Relaxed structures from a DFT study of an O vacancy in amorphous In-Ga oxide (In:Ga = 1:5)

They can include metastable forms and reference structures, such as a clean host or a free molecule. Learned potentials proposed many of the starting structures, and made any amorphous part.

A periodic cell (Ga60In12O107, charge +2), relaxed in HSE06:
179
Lattice="12.9808 0 0 0 12.9808 0 0 0 12.9808" pbc="T T T"
O 6.311 9.795 0.131
Ga 1.096 10.542 0.059
O 12.898 11.977 0.144
O 10.646 8.324 0.511
Ga 0.725 7.429 0.587
O 8.555 0.727 0.724
O 2.149 3.849 0.696
O 4.461 2.109 0.761
O 2.546 7.315 0.788
O 12.351 4.313 0.925
O 0.563 1.834 0.965
Ga 3.983 3.848 1.042
Ga 5.988 6.211 1.033
O 9.248 10.857 1.016
O 7.783 3.781 1.132
Ga 12.834 0.233 1.481
O 5.243 7.782 1.649
Ga 7.746 2.021 1.736
In 10.873 2.824 1.744
In 10.771 6.521 1.677
Ga 5.079 0.364 1.751
Ga 10.218 9.519 1.834
O 1.385 10.463 1.84
Ga 9.545 12.518 1.805
O 11.075 0.611 1.93
Ga 5.803 9.702 1.899
O 7.564 6.227 1.999
Ga 0.784 3.545 2.097
O 4.798 5.1 2.134
O 12.794 7.029 2.088
Ga 3.507 7.923 2.256
O 5.9 11.668 2.264
O 3.982 9.738 2.377
O 10.243 4.771 2.616
O 3.436 12.817 2.555
O 6.355 1.364 2.713
Ga 2.849 11.058 2.824
Ga 8.191 4.628 2.911
O 11.165 10.694 2.872
O 9.023 2.547 3.038
O 9.874 8.039 3.027
O 0.732 0.107 3.12
O 2.187 2.785 3.296
O 7.063 9.572 3.306
O 12.229 2.793 3.368
O 8.691 12.147 3.441
O 0.797 4.932 3.523
Ga 2.428 1 3.602
In 7.727 7.578 3.637
In 0.045 10.344 3.644
Ga 6.994 11.472 3.702
O 6.559 3.923 3.817
Ga 0.79 6.882 3.804
O 2.561 7.474 3.762
Ga 5.245 5.221 3.953
O 12.698 8.376 4.336
In 11.47 4.525 4.405
O 8.467 5.73 4.356
O 1.952 10.538 4.351
In 12.4 0.926 4.508
Ga 6.22 2.249 4.487
O 5.839 6.877 4.474
Ga 2.151 4.169 4.667
Ga 10.912 8.056 4.663
O 4.546 1.614 4.846
Ga 9.29 2.021 4.801
In 10.106 11.549 4.889
O 10.463 0.686 4.994
O 3.729 5.104 5.001
O 2.616 0.064 5.182
O 12.223 11.667 5.21
O 10.997 6.359 5.346
O 6.204 12.155 5.28
O 10.088 9.471 5.434
O 7.669 1.6 5.463
O 9.874 3.619 5.593
Ga 4.447 12.753 5.601
O 1.183 6.138 5.66
O 8.077 7.756 5.944
In 3.005 7.136 5.976
O 2.28 3.033 6.141
Ga 2.257 10.461 6.15
O 4.005 10.923 6.246
O 0.309 1.213 6.312
O 12.347 4.025 6.291
In 8.992 5.773 6.301
Ga 6.278 7.25 6.255
O 5.917 3.063 6.537
O 8.78 11.368 6.542
Ga 4.087 2.645 6.598
Ga 8.588 9.442 6.599
O 4.716 8.061 6.748
O 1.677 8.792 6.686
Ga 1.964 0.495 6.897
O 6.75 9.8 6.905
Ga 0.074 5.598 7.023
Ga 6.997 11.733 7.002
Ga 12.573 11.673 7.018
O 6.904 5.751 7.145
O 1.403 11.716 7.245
O 4.047 0.761 7.257
Ga 7.502 2.007 7.312
Ga 10.646 3.437 7.341
Ga 0.621 2.787 7.372
Ga 4.933 9.827 7.502
O 9.423 2.001 7.671
O 12.11 9.977 7.701
Ga 0.238 8.537 7.845
Ga 5.941 4.428 7.997
O 10.123 5.137 7.994
O 12.268 6.91 8.029
O 7.074 0.371 8.061
O 4.106 3.912 8.089
O 2.776 6.614 8.145
O 11.393 12.519 8.108
O 0.999 4.459 8.214
O 1.758 1.595 8.424
O 11.966 2.614 8.4
O 9.247 9.2 8.357
O 5.59 11.405 8.353
O 7.163 3.196 8.724
Ga 2.678 4.875 8.742
Ga 10.239 0.802 8.816
Ga 4.659 12.9 8.813
O 3.571 9.529 8.887
In 10.499 10.765 8.869
Ga 10.946 6.16 9.423
Ga 2.811 7.935 9.388
O 9.191 12.338 9.521
O 1.01 8.552 9.561
O 3.03 12.381 9.553
Ga 8.341 8.48 9.726
O 5.809 5.302 9.762
Ga 7.367 12.956 9.936
Ga 1.801 0.693 10.036
O 6.644 7.954 9.96
Ga 11.957 2.896 10.209
O 9.051 6.754 10.176
O 5.49 0.536 10.302
Ga 3.113 10.7 10.292
O 10.558 1.749 10.399
Ga 7.138 2.972 10.517
O 0.11 0.537 10.607
O 11.533 4.759 10.57
O 2.885 4.864 10.576
Ga 7.232 6.141 10.642
O 11.454 7.591 10.653
O 11.709 10.562 10.658
Ga 12.73 8.963 10.851
O 7.961 1.427 11.007
Ga 4.647 4.548 10.952
O 3.525 7.555 11.064
O 7.941 4.453 11.241
O 7.296 11.592 11.201
O 5.441 2.949 11.275
O 9.082 9.138 11.281
O 4.578 10.338 11.302
O 0.381 3.211 11.374
O 1.657 10.773 11.352
Ga 12.155 12.235 11.426
O 2.759 1.506 11.48
In 5.43 8.437 11.64
Ga 4.631 1.363 11.887
Ga 10.021 7.597 11.867
Ga 9.555 1.302 11.974
In 9.113 11.046 11.954
Ga 12.645 4.769 12.121
Ga 2.761 6.188 12.113
O 10.437 12.635 12.077
O 0.849 6.184 12.173
Ga 5.803 11.338 12.218
O 6.496 6.719 12.291
Ga 1.579 2.438 12.54
O 0.246 8.933 12.637
Ga 8.938 4.382 12.749
O 4.314 5.195 12.675
O 10.072 2.9 12.808
O 9.912 5.936 12.818
O 5.096 12.844 12.926

A periodic cell (Ga60In12O107, charge +2), relaxed in r2SCAN:
179
Lattice="12.9808 0 0 0 12.9808 0 0 0 12.9808" pbc="T T T"
Ga 1.087 10.536 0.011
O 6.335 9.81 0.119
O 12.807 11.902 0.102
Ga 0.683 7.423 0.539
O 10.557 8.338 0.476
O 8.454 0.695 0.659
O 4.469 2.12 0.738
O 2.126 3.818 0.677
O 2.503 7.297 0.771
O 12.34 4.245 0.888
O 0.585 1.746 0.989
Ga 5.941 6.198 1.019
O 9.146 10.844 1.04
O 7.712 3.773 1.087
Ga 3.958 3.852 1.061
Ga 12.752 0.158 1.442
O 5.183 7.805 1.556
Ga 5.069 0.359 1.722
Ga 7.69 2.01 1.687
In 10.853 2.802 1.696
In 10.699 6.523 1.65
O 10.982 0.623 1.799
Ga 10.152 9.511 1.834
O 1.439 10.381 1.769
Ga 9.466 12.525 1.778
Ga 5.785 9.701 1.882
O 7.53 6.217 1.974
O 12.727 7.03 2.023
Ga 0.763 3.491 2.084
O 4.736 5.137 2.155
Ga 3.455 7.966 2.231
O 5.886 11.677 2.234
O 3.98 9.771 2.414
O 10.225 4.735 2.56
O 3.419 12.891 2.567
O 6.319 1.369 2.711
Ga 2.811 11.116 2.81
Ga 8.155 4.591 2.868
O 11.07 10.708 2.871
O 8.972 2.526 2.993
O 9.854 8.033 3.033
O 0.496 12.689 3.05
O 12.243 2.723 3.327
O 2.203 2.857 3.314
O 7.056 9.575 3.291
O 8.64 12.215 3.44
O 0.702 4.939 3.472
In 7.73 7.546 3.633
In 0.029 10.463 3.56
Ga 0.722 6.905 3.714
O 2.51 7.436 3.717
Ga 6.978 11.463 3.673
Ga 2.881 1.242 3.778
O 6.502 3.946 3.782
Ga 5.227 5.286 3.979
O 8.476 5.656 4.309
O 12.69 8.415 4.272
O 1.953 10.486 4.321
In 11.475 4.5 4.351
In 12.456 0.836 4.455
Ga 6.187 2.287 4.471
O 5.838 6.944 4.499
Ga 9.277 1.975 4.746
Ga 2.066 4.269 4.708
Ga 10.919 8.068 4.671
O 4.489 1.602 4.765
In 10.094 11.526 4.833
O 10.474 0.659 4.96
O 3.71 5.113 5.024
O 2.58 0.029 5.159
O 12.194 11.615 5.246
O 11.033 6.345 5.317
O 6.136 12.12 5.258
O 7.634 1.59 5.436
O 9.863 3.577 5.539
O 10.136 9.499 5.479
O 1.172 6.002 5.637
Ga 4.377 12.616 5.632
O 8.223 7.709 5.804
In 2.948 7.078 5.943
O 2.254 3.012 6.113
Ga 2.198 10.368 6.119
O 0.291 1.163 6.296
O 12.329 3.966 6.265
In 8.978 5.743 6.261
Ga 6.294 7.449 6.303
O 3.953 10.845 6.266
O 8.581 11.281 6.412
O 5.847 3.086 6.455
Ga 4.031 2.666 6.645
Ga 8.561 9.379 6.561
O 1.596 8.717 6.659
O 4.557 7.985 6.767
Ga 1.92 0.422 6.893
Ga 0.033 5.544 7.022
O 6.67 9.268 6.968
Ga 12.54 11.588 7.035
Ga 6.982 11.915 6.957
O 6.876 5.847 7.129
O 4.063 0.735 7.214
O 1.381 11.642 7.237
Ga 7.477 2.083 7.265
Ga 0.592 2.73 7.35
Ga 10.635 3.394 7.286
Ga 4.9 9.725 7.501
O 9.382 1.987 7.632
O 12.072 9.918 7.753
Ga 0.202 8.478 7.859
O 6.97 0.474 8.039
Ga 5.892 4.526 7.954
O 10.102 5.083 7.962
O 12.233 6.856 8.031
O 4.073 3.92 8.104
O 11.361 12.473 8.1
O 0.941 4.386 8.229
O 2.642 6.574 8.169
O 5.673 11.35 8.208
O 9.207 9.193 8.32
O 1.759 1.548 8.404
O 11.924 2.523 8.369
O 7.133 3.283 8.649
Ga 10.23 0.798 8.771
Ga 2.608 4.845 8.775
Ga 4.691 12.85 8.759
O 3.559 9.5 8.891
In 10.454 10.733 8.9
Ga 10.893 6.109 9.403
Ga 2.786 7.902 9.391
O 9.106 12.347 9.385
O 3.045 12.339 9.472
O 0.989 8.546 9.569
O 5.744 5.321 9.745
Ga 8.259 8.466 9.659
Ga 7.357 12.956 9.919
Ga 1.794 0.626 10.018
O 6.572 7.947 9.952
O 9 6.737 10.116
Ga 11.947 2.84 10.184
O 5.47 0.448 10.289
Ga 3.092 10.68 10.277
O 10.526 1.713 10.377
Ga 7.11 2.986 10.44
O 11.504 4.707 10.541
O 0.08 0.509 10.562
O 2.837 4.811 10.607
Ga 7.185 6.143 10.615
O 11.409 7.543 10.636
O 11.654 10.523 10.662
Ga 12.666 8.919 10.823
Ga 4.615 4.529 10.944
O 7.922 1.444 10.953
O 3.497 7.525 11.069
O 5.405 2.911 11.187
O 7.9 4.451 11.194
O 9.034 9.112 11.214
O 7.279 11.571 11.159
O 4.548 10.323 11.306
O 1.634 10.863 11.313
O 0.366 3.16 11.357
Ga 12.107 12.212 11.388
O 2.739 1.45 11.463
In 5.397 8.417 11.681
Ga 9.954 7.576 11.827
Ga 4.61 1.347 11.859
Ga 9.505 1.28 11.946
In 9.057 10.982 11.982
O 10.364 12.596 12.004
Ga 12.622 4.729 12.092
O 0.811 6.161 12.137
Ga 2.729 6.158 12.121
Ga 5.789 11.335 12.19
O 6.504 6.706 12.287
Ga 1.558 2.381 12.538
O 0.226 8.928 12.587
Ga 8.886 4.367 12.711
O 4.317 5.183 12.677
O 10.013 2.885 12.764
O 9.871 5.917 12.776
O 5.068 12.835 12.903

A periodic cell (Ga60In12O107, charge +2), relaxed in HSE06:
179
Lattice="12.9808 0 0 0 12.9808 0 0 0 12.9808" pbc="T T T"
Ga 1.072 10.524 0.013
O 6.284 9.798 0.126
O 12.803 11.898 0.094
Ga 0.682 7.411 0.537
O 10.551 8.334 0.49
O 8.451 0.706 0.667
O 4.489 2.122 0.722
O 2.129 3.775 0.696
O 2.503 7.321 0.755
O 12.352 4.199 0.886
O 0.595 1.714 0.998
Ga 3.964 3.85 1.03
O 9.159 10.85 1.037
O 7.736 3.78 1.109
Ga 5.956 6.229 1.05
Ga 12.737 0.143 1.443
O 5.179 7.804 1.627
Ga 5.071 0.355 1.721
Ga 7.695 2.019 1.7
In 10.85 2.8 1.702
In 10.681 6.534 1.667
O 10.971 0.623 1.779
Ga 10.149 9.513 1.839
O 1.419 10.403 1.772
Ga 9.453 12.532 1.78
Ga 5.766 9.7 1.897
O 7.547 6.232 1.988
O 12.72 6.995 2.008
Ga 0.762 3.465 2.095
O 4.77 5.119 2.126
Ga 3.434 7.986 2.226
O 5.882 11.676 2.242
O 3.954 9.788 2.393
O 10.239 4.739 2.564
O 3.421 12.902 2.578
O 6.316 1.377 2.707
Ga 2.793 11.133 2.804
Ga 8.161 4.597 2.878
O 11.067 10.693 2.884
O 8.979 2.526 3.002
O 9.841 8.039 3.035
O 0.453 12.678 3.059
O 12.229 2.715 3.33
O 2.187 2.844 3.334
O 7.039 9.572 3.3
O 8.636 12.188 3.436
O 0.695 4.928 3.482
In 7.728 7.547 3.648
In 0.021 10.467 3.569
Ga 0.709 6.896 3.706
O 2.486 7.448 3.703
Ga 6.97 11.455 3.679
Ga 2.906 1.254 3.794
O 6.505 3.947 3.787
Ga 5.227 5.286 3.961
O 12.674 8.411 4.239
O 8.481 5.655 4.318
O 1.94 10.511 4.32
In 11.476 4.497 4.352
In 12.438 0.834 4.454
Ga 6.197 2.289 4.474
O 5.857 6.925 4.505
Ga 2.07 4.268 4.702
Ga 10.912 8.072 4.668
O 4.501 1.616 4.778
Ga 9.284 1.977 4.754
In 10.086 11.511 4.83
O 10.463 0.643 4.939
O 3.698 5.138 4.983
O 2.598 0.045 5.17
O 11.028 6.346 5.3
O 12.175 11.608 5.255
O 6.129 12.125 5.26
O 7.641 1.602 5.443
O 9.88 3.571 5.542
O 10.128 9.493 5.487
O 1.169 6.018 5.627
Ga 4.379 12.616 5.657
O 8.225 7.709 5.807
In 2.935 7.094 5.919
O 2.275 3.026 6.117
Ga 2.191 10.379 6.114
O 0.294 1.194 6.27
O 12.329 3.982 6.263
In 8.987 5.756 6.259
Ga 6.288 7.438 6.307
O 3.945 10.846 6.262
O 8.56 11.264 6.392
O 5.86 3.083 6.47
O 1.581 8.732 6.649
Ga 8.552 9.373 6.575
Ga 4.047 2.66 6.653
O 4.545 7.996 6.721
Ga 1.897 0.431 6.878
Ga 0.04 5.552 7.011
O 6.665 9.233 6.995
Ga 12.524 11.575 7.037
Ga 6.987 11.936 6.952
O 6.884 5.847 7.131
O 4.082 0.74 7.224
O 1.364 11.655 7.217
Ga 7.484 2.086 7.274
Ga 0.598 2.745 7.34
Ga 10.64 3.405 7.289
Ga 4.897 9.724 7.484
O 9.393 1.994 7.638
O 12.066 9.916 7.764
Ga 0.199 8.48 7.856
O 6.99 0.475 8.046
Ga 5.911 4.525 7.959
O 10.106 5.097 7.958
O 12.24 6.855 8.026
O 4.09 3.936 8.093
O 2.655 6.592 8.146
O 11.347 12.468 8.096
O 0.959 4.399 8.204
O 5.671 11.357 8.18
O 9.196 9.214 8.338
O 1.755 1.543 8.389
O 11.937 2.552 8.367
O 7.148 3.285 8.658
Ga 2.622 4.864 8.741
Ga 10.22 0.793 8.774
Ga 4.695 12.842 8.763
O 3.559 9.503 8.879
In 10.456 10.736 8.91
Ga 10.909 6.104 9.408
Ga 2.783 7.91 9.374
O 9.105 12.343 9.386
O 3.048 12.338 9.475
O 0.985 8.538 9.561
Ga 8.282 8.455 9.677
O 5.759 5.311 9.756
Ga 7.362 12.96 9.934
Ga 1.8 0.631 10.008
O 6.598 7.938 9.981
O 9.007 6.732 10.142
Ga 11.948 2.846 10.179
O 5.478 0.436 10.29
Ga 3.1 10.679 10.272
O 10.542 1.706 10.375
Ga 7.107 2.996 10.448
O 11.524 4.707 10.549
O 0.095 0.477 10.55
O 2.837 4.84 10.566
Ga 7.18 6.144 10.645
O 11.413 7.543 10.635
O 11.666 10.521 10.651
Ga 12.673 8.918 10.82
O 7.934 1.457 10.946
Ga 4.6 4.519 10.924
O 3.497 7.541 11.052
O 5.392 2.904 11.163
O 7.884 4.455 11.227
O 9.051 9.115 11.226
O 7.292 11.592 11.194
O 4.586 10.33 11.253
O 1.661 10.818 11.33
O 0.365 3.133 11.363
Ga 12.105 12.208 11.386
O 2.738 1.447 11.461
In 5.391 8.425 11.658
Ga 9.969 7.573 11.836
Ga 4.608 1.342 11.86
Ga 9.509 1.281 11.945
In 9.06 10.98 11.99
O 10.357 12.59 11.985
Ga 12.644 4.704 12.103
Ga 2.732 6.173 12.097
O 0.823 6.139 12.152
Ga 5.786 11.333 12.194
O 6.457 6.711 12.304
Ga 1.553 2.355 12.55
O 4.274 5.167 12.647
O 0.217 8.914 12.588
Ga 8.895 4.368 12.725
O 10.009 2.88 12.772
O 9.87 5.921 12.794
O 5.053 12.826 12.905

A periodic cell (Ga60In12O107, charge +2), relaxed in r2SCAN:
179
Lattice="12.9808 0 0 0 12.9808 0 0 0 12.9808" pbc="T T T"
O 6.317 9.78 0.123
Ga 1.076 10.543 0.052
O 12.841 11.951 0.148
O 10.589 8.306 0.48
Ga 0.687 7.414 0.555
O 8.51 0.683 0.684
O 2.118 3.853 0.656
O 4.423 2.091 0.751
O 2.507 7.264 0.777
O 0.524 1.827 0.932
O 12.308 4.313 0.897
Ga 5.928 6.16 1.003
O 9.195 10.823 1.029
O 7.706 3.734 1.09
Ga 3.945 3.828 1.075
Ga 12.811 0.221 1.473
In 10.734 6.486 1.646
O 5.198 7.759 1.585
Ga 5.035 0.337 1.74
Ga 7.692 1.973 1.699
In 10.839 2.795 1.713
Ga 10.179 9.481 1.833
O 1.356 10.43 1.836
Ga 9.513 12.495 1.784
O 11.041 0.585 1.925
Ga 5.774 9.666 1.884
O 7.513 6.178 1.969
Ga 0.75 3.533 2.063
O 12.744 7.049 2.058
O 4.716 5.114 2.168
Ga 3.473 7.881 2.247
O 5.863 11.64 2.238
O 3.954 9.702 2.38
O 10.191 4.725 2.568
O 3.402 12.794 2.556
O 6.314 1.325 2.704
Ga 2.821 11.029 2.829
Ga 8.13 4.569 2.873
O 11.121 10.675 2.865
O 8.967 2.498 3.007
O 9.851 8.007 3.03
O 0.713 0.091 3.103
O 2.158 2.792 3.268
O 12.193 2.757 3.349
O 7.042 9.546 3.293
O 8.649 12.163 3.425
O 0.73 4.918 3.473
Ga 2.405 1.006 3.597
In 7.707 7.518 3.624
In 0.016 10.299 3.635
O 2.502 7.429 3.736
Ga 6.97 11.44 3.668
O 6.49 3.903 3.779
Ga 0.727 6.855 3.763
Ga 5.22 5.246 3.992
O 8.443 5.633 4.32
O 12.657 8.334 4.348
In 11.414 4.495 4.376
O 1.929 10.487 4.352
In 12.357 0.891 4.497
Ga 6.152 2.236 4.452
O 5.821 6.909 4.511
Ga 2.079 4.178 4.669
Ga 10.86 8.025 4.692
O 4.477 1.596 4.814
Ga 9.227 1.969 4.772
In 10.08 11.507 4.844
O 10.41 0.641 5.02
O 3.689 5.068 5.018
O 2.551 0.029 5.166
O 12.207 11.644 5.186
O 6.129 12.11 5.241
O 7.594 1.562 5.449
O 10.978 6.318 5.352
O 10.13 9.491 5.488
O 9.821 3.566 5.559
O 1.133 6.028 5.638
Ga 4.374 12.719 5.565
O 8.214 7.708 5.794
In 2.927 7.061 5.96
O 2.215 3 6.123
Ga 2.219 10.396 6.158
O 0.258 1.151 6.319
O 12.297 3.969 6.275
In 8.924 5.729 6.281
Ga 6.272 7.447 6.308
O 3.964 10.892 6.257
O 8.564 11.271 6.418
O 5.862 3.116 6.49
Ga 4.033 2.653 6.579
Ga 8.542 9.373 6.573
O 4.534 8.002 6.746
O 1.598 8.738 6.672
Ga 1.928 0.447 6.897
Ga 6.961 11.926 6.942
Ga 0.008 5.552 7.024
O 6.657 9.251 6.979
Ga 12.541 11.637 7
O 4.035 0.735 7.227
O 6.856 5.858 7.156
Ga 7.443 2.091 7.277
Ga 10.606 3.399 7.303
O 1.372 11.667 7.252
Ga 0.573 2.736 7.358
Ga 4.886 9.744 7.485
O 9.355 1.991 7.648
O 12.075 9.953 7.719
Ga 0.191 8.501 7.857
O 6.973 0.467 8.05
Ga 5.87 4.51 7.96
O 10.077 5.088 7.973
O 12.215 6.876 8.031
O 4.046 3.912 8.079
O 11.325 12.485 8.054
O 0.916 4.398 8.235
O 2.636 6.57 8.178
O 5.678 11.345 8.217
O 9.208 9.197 8.331
O 1.735 1.56 8.414
O 11.901 2.527 8.375
O 7.126 3.283 8.677
Ga 10.214 0.802 8.774
Ga 2.597 4.831 8.773
Ga 4.68 12.842 8.754
O 3.546 9.507 8.893
In 10.47 10.739 8.89
Ga 10.874 6.125 9.398
Ga 2.772 7.907 9.391
O 9.119 12.34 9.429
O 3.036 12.336 9.486
O 0.975 8.566 9.573
Ga 8.261 8.469 9.671
O 5.728 5.314 9.752
O 6.574 7.936 9.946
Ga 7.346 12.943 9.93
Ga 1.788 0.63 10.015
O 8.999 6.736 10.121
Ga 11.922 2.862 10.183
O 5.461 0.436 10.291
Ga 3.087 10.68 10.293
O 10.517 1.715 10.383
Ga 7.105 2.971 10.46
O 11.473 4.723 10.541
O 0.077 0.511 10.568
O 2.832 4.795 10.614
Ga 7.18 6.132 10.61
O 11.403 7.551 10.646
O 11.658 10.535 10.682
Ga 12.663 8.918 10.845
O 7.915 1.428 10.979
Ga 4.612 4.512 10.953
O 3.484 7.517 11.07
O 5.403 2.898 11.213
O 7.894 4.443 11.206
O 9.025 9.104 11.237
O 7.287 11.569 11.187
O 0.347 3.195 11.342
O 4.56 10.319 11.295
O 1.651 10.873 11.365
Ga 12.126 12.222 11.421
O 2.731 1.461 11.459
In 5.391 8.405 11.664
Ga 9.947 7.566 11.837
Ga 4.601 1.328 11.865
Ga 9.51 1.278 11.951
In 9.089 10.991 11.966
Ga 12.593 4.756 12.086
Ga 2.723 6.139 12.121
O 0.799 6.176 12.132
O 10.394 12.608 12.051
Ga 5.792 11.319 12.207
O 6.5 6.699 12.282
Ga 1.557 2.427 12.503
O 0.235 8.932 12.612
Ga 8.877 4.356 12.724
O 4.326 5.17 12.688
O 10.026 2.88 12.777
O 9.86 5.906 12.783
O 5.07 12.824 12.914

A periodic cell (Ga60In12O107, charge +2), relaxed in HSE06:
179
Lattice="12.9808 0 0 0 12.9808 0 0 0 12.9808" pbc="T T T"
O 6.278 9.772 0.127
Ga 1.055 10.515 0.058
O 12.828 11.929 0.142
O 10.576 8.311 0.505
Ga 0.684 7.386 0.565
O 8.504 0.694 0.692
O 4.447 2.09 0.73
O 2.122 3.805 0.672
O 2.506 7.276 0.76
O 0.551 1.778 0.945
O 12.325 4.245 0.896
Ga 3.957 3.827 1.031
Ga 5.959 6.186 1.038
O 9.2 10.834 1.035
O 7.733 3.748 1.112
Ga 12.785 0.198 1.466
O 5.202 7.754 1.642
Ga 5.031 0.335 1.734
Ga 7.696 1.988 1.706
In 10.836 2.797 1.72
In 10.699 6.512 1.675
Ga 10.175 9.495 1.846
O 1.334 10.436 1.839
Ga 9.492 12.506 1.794
O 11.025 0.588 1.901
Ga 5.762 9.664 1.894
O 7.544 6.197 1.988
Ga 0.753 3.508 2.068
O 4.761 5.091 2.13
O 12.736 6.977 2.051
Ga 3.458 7.886 2.234
O 5.85 11.64 2.251
O 3.935 9.704 2.35
O 3.387 12.785 2.538
O 10.21 4.731 2.574
O 6.31 1.333 2.694
Ga 2.808 11.02 2.814
Ga 8.144 4.576 2.888
O 11.12 10.678 2.879
O 8.971 2.502 3.016
O 9.838 8.026 3.042
O 0.665 0.067 3.11
O 2.146 2.739 3.268
O 7.027 9.545 3.299
O 12.177 2.75 3.357
O 8.642 12.14 3.429
O 0.765 4.887 3.49
Ga 2.345 0.954 3.564
In 7.706 7.521 3.645
In 0.009 10.309 3.647
O 2.484 7.442 3.717
Ga 6.959 11.434 3.675
O 6.499 3.906 3.787
Ga 0.719 6.839 3.767
Ga 5.222 5.244 3.97
O 8.458 5.637 4.333
O 12.638 8.342 4.295
O 1.92 10.517 4.348
Ga 6.175 2.235 4.448
In 11.409 4.49 4.381
In 12.335 0.894 4.504
O 5.842 6.887 4.515
Ga 2.119 4.121 4.632
Ga 10.859 8.035 4.696
Ga 9.234 1.973 4.781
In 10.071 11.494 4.847
O 4.52 1.609 4.862
O 10.396 0.626 4.996
O 3.675 5.084 4.965
O 2.566 0.056 5.161
O 12.189 11.642 5.201
O 6.125 12.116 5.242
O 10.98 6.322 5.337
O 7.605 1.574 5.458
O 10.126 9.49 5.503
O 9.835 3.561 5.564
O 1.094 6.11 5.627
Ga 4.38 12.742 5.576
O 8.214 7.714 5.798
In 2.901 7.088 5.933
O 2.249 3.011 6.128
Ga 2.215 10.423 6.152
O 0.266 1.199 6.29
O 12.293 3.991 6.271
In 8.928 5.749 6.286
Ga 6.261 7.441 6.311
O 3.958 10.911 6.252
O 8.541 11.257 6.4
O 5.892 3.126 6.524
Ga 4.066 2.647 6.593
Ga 8.531 9.371 6.592
O 4.516 8.024 6.686
O 1.584 8.774 6.667
Ga 1.915 0.474 6.877
Ga 6.963 11.951 6.938
Ga 12.979 5.576 7
O 6.649 9.221 7.006
Ga 12.528 11.625 7.01
O 4.033 0.738 7.244
O 6.865 5.868 7.161
O 1.358 11.698 7.228
Ga 7.453 2.1 7.29
Ga 0.579 2.764 7.349
Ga 10.611 3.414 7.309
Ga 4.881 9.751 7.463
O 9.369 1.998 7.652
O 12.071 9.955 7.738
Ga 0.19 8.506 7.856
Ga 5.897 4.513 7.97
O 10.081 5.105 7.97
O 12.213 6.884 8.033
O 6.991 0.473 8.055
O 4.067 3.931 8.069
O 2.657 6.594 8.146
O 11.315 12.482 8.058
O 0.934 4.43 8.193
O 5.676 11.356 8.193
O 1.723 1.564 8.404
O 11.916 2.565 8.375
O 9.196 9.22 8.351
O 7.157 3.293 8.694
Ga 2.611 4.856 8.727
Ga 10.201 0.796 8.778
Ga 4.671 12.828 8.758
O 3.549 9.513 8.88
In 10.472 10.742 8.906
Ga 10.89 6.124 9.409
Ga 2.776 7.916 9.371
O 9.113 12.337 9.424
O 3.031 12.331 9.499
O 0.976 8.551 9.567
Ga 8.284 8.46 9.694
O 5.747 5.307 9.764
Ga 7.347 12.948 9.938
Ga 1.788 0.637 10.003
O 6.602 7.929 9.984
Ga 11.92 2.868 10.18
O 9.009 6.734 10.15
O 5.463 0.425 10.286
Ga 3.089 10.673 10.294
O 10.531 1.707 10.38
Ga 7.106 2.983 10.473
O 0.093 0.472 10.569
O 11.49 4.721 10.553
O 2.828 4.826 10.562
Ga 7.179 6.132 10.643
O 11.412 7.548 10.654
O 11.675 10.526 10.67
Ga 12.678 8.913 10.847
Ga 4.592 4.501 10.922
O 7.923 1.437 10.975
O 3.484 7.531 11.051
O 5.391 2.892 11.187
O 7.886 4.448 11.241
O 9.049 9.111 11.25
O 7.29 11.585 11.21
O 0.344 3.164 11.349
O 4.583 10.316 11.26
O 1.665 10.801 11.381
Ga 12.119 12.208 11.419
O 2.731 1.458 11.452
In 5.385 8.406 11.651
Ga 4.601 1.323 11.859
Ga 9.513 1.275 11.948
Ga 9.969 7.567 11.851
In 9.073 10.988 11.985
O 10.38 12.596 12.028
Ga 12.612 4.725 12.099
Ga 2.724 6.151 12.089
O 0.807 6.145 12.15
Ga 5.783 11.314 12.205
O 6.46 6.698 12.302
Ga 1.552 2.396 12.513
O 4.277 5.151 12.647
O 0.218 8.902 12.623
Ga 8.895 4.359 12.739
O 10.021 2.871 12.787
O 9.87 5.911 12.805
O 5.058 12.814 12.911
